Relaxed surfaces of DyNiGe2 (Cmcm)

Miller indices refer to the conventional cell with roughly a = 4.1 Å, b = 16.6 Å, c = 4.1 Å. A slab's termination, or an adsorbate's site, needn't be the most stable one. Unless it was free, the lattice is the bulk crystal's, which may come from another functional.

A (001) slab with S added as an adsorbate (Dy12Ge24Ni12S), relaxed in r2SCAN with the first 24 atoms held:
49
Lattice="8.1479 0 0 -2.037 8.3171 0 0 0 25.6379" pbc="T T F"
Ge 0 4.212 6.252
Ge 4.074 4.212 6.252
Ge 2.037 0.606 6.364
Ge 6.111 0.606 6.364
Ni 2.037 2.967 6.483
Ni 6.111 2.967 6.483
Dy 2.037 6.479 6.593
Dy 6.111 6.479 6.593
Dy 0 1.804 8.406
Dy 4.074 1.804 8.406
Ge 2.037 4.149 8.456
Ge 6.111 4.149 8.456
Ni 0 5.349 8.49
Ni 4.074 5.349 8.49
Ge 0 7.655 8.485
Ge 4.074 7.655 8.485
Ni 2.037 2.973 10.508
Ni 6.111 2.973 10.508
Ge 0 4.183 10.548
Ge 4.074 4.183 10.548
Ge 2.037 0.698 10.554
Ge 6.111 0.698 10.554
Dy 2.037 6.49 10.556
Dy 6.111 6.49 10.556
Dy -0.009 1.815 12.582
Dy 4.076 1.815 12.581
Ge 2.034 4.113 12.6
Ge 6.11 4.139 12.574
Ni 0.004 5.348 12.625
Ni 4.067 5.342 12.627
Ge -0.009 7.621 12.602
Ge 4.083 7.619 12.58
Ge 2 0.673 14.64
Ni 6.104 2.964 14.617
Ge 6.124 0.658 14.65
Ni 2.043 2.97 14.686
Ge -0.002 4.157 14.653
Ge 4.077 4.162 14.676
Dy 2.075 6.517 14.659
Dy 6.076 6.485 14.712
Dy 0.024 1.837 16.614
Dy 4.034 1.808 16.616
Ni -0.058 5.221 16.69
Ni 4.109 5.36 16.654
Ge 0.142 7.504 16.692
Ge 2.06 4.219 16.828
Ge 4.001 7.707 16.76
Ge 6.067 4.05 16.887
S 2.009 0.853 18.208

A (001) slab with S added as an adsorbate (Dy12Ge24Ni12S), relaxed in r2SCAN with the first 24 atoms held:
49
Lattice="8.1479 0 0 -2.037 8.3171 0 0 0 25.6379" pbc="T T F"
Ge 0 4.212 6.252
Ge 4.074 4.212 6.252
Ge 2.037 0.606 6.364
Ge 6.111 0.606 6.364
Ni 2.037 2.967 6.483
Ni 6.111 2.967 6.483
Dy 2.037 6.479 6.593
Dy 6.111 6.479 6.593
Dy 0 1.804 8.406
Dy 4.074 1.804 8.406
Ge 2.037 4.149 8.456
Ge 6.111 4.149 8.456
Ni 0 5.349 8.49
Ni 4.074 5.349 8.49
Ge 0 7.655 8.485
Ge 4.074 7.655 8.485
Ni 2.037 2.973 10.508
Ni 6.111 2.973 10.508
Ge 0 4.183 10.548
Ge 4.074 4.183 10.548
Ge 2.037 0.698 10.554
Ge 6.111 0.698 10.554
Dy 2.037 6.49 10.556
Dy 6.111 6.49 10.556
Dy -0.003 1.832 12.592
Dy 4.076 1.826 12.581
Ge 2.033 4.134 12.586
Ge 6.108 4.138 12.592
Ni -0.002 5.347 12.627
Ni 4.067 5.356 12.613
Ge -0.002 7.623 12.586
Ge 4.072 7.631 12.586
Ni 2.034 2.963 14.645
Ge 2.042 0.675 14.651
Ge 6.108 0.679 14.672
Ni 6.115 3.005 14.681
Ge 0.017 4.161 14.69
Ge 4.06 4.152 14.651
Dy 2.03 6.528 14.698
Dy 6.119 6.528 14.73
Ni 4.03 5.32 16.605
Ni 0.043 5.403 16.632
Dy -0.065 1.826 16.658
Dy 4.138 1.843 16.662
Ge 4.06 7.631 16.716
Ge 2.018 4.103 16.846
Ge 0.014 7.747 16.764
Ge 6.125 4.325 16.944
S 6.117 2.534 18.388
